Relaxed surfaces of Sn2NbAlO6 (R3)

Miller indices refer to the conventional cell with roughly a = 5.0 Å, c = 21.8 Å. A slab's termination, or an adsorbate's site, needn't be the most stable one. Unless it was free, the lattice is the bulk crystal's, which may come from another functional.

A (0001) slab (2 Al, 2 Nb, 12 O and 4 Sn atoms), relaxed in r2SCAN with the first 8 atoms held:
20
Lattice="5.0579 0 0 -2.529 4.3803 0 0 0 26.4774" pbc="T T F"
O 3.258 0.052 10.651
O 0.945 1.533 10.651
O 3.384 2.795 10.651
Sn 0 0 11.801
Sn 0 2.92 14.676
O 1.587 0.074 15.822
O 4.2 1.337 15.822
O 1.8 2.969 15.822
Sn 0 0 7.387
O 1.8 0.049 8.535
O 4.115 1.534 8.535
O 1.672 2.797 8.535
Al 2.529 1.46 9.589
Nb 0 2.92 9.597
Al 0 0 16.874
Nb 2.529 1.46 16.884
O 3.473 0.072 17.938
O 0.855 1.337 17.938
O 3.259 2.971 17.938
Sn 0 2.92 19.087
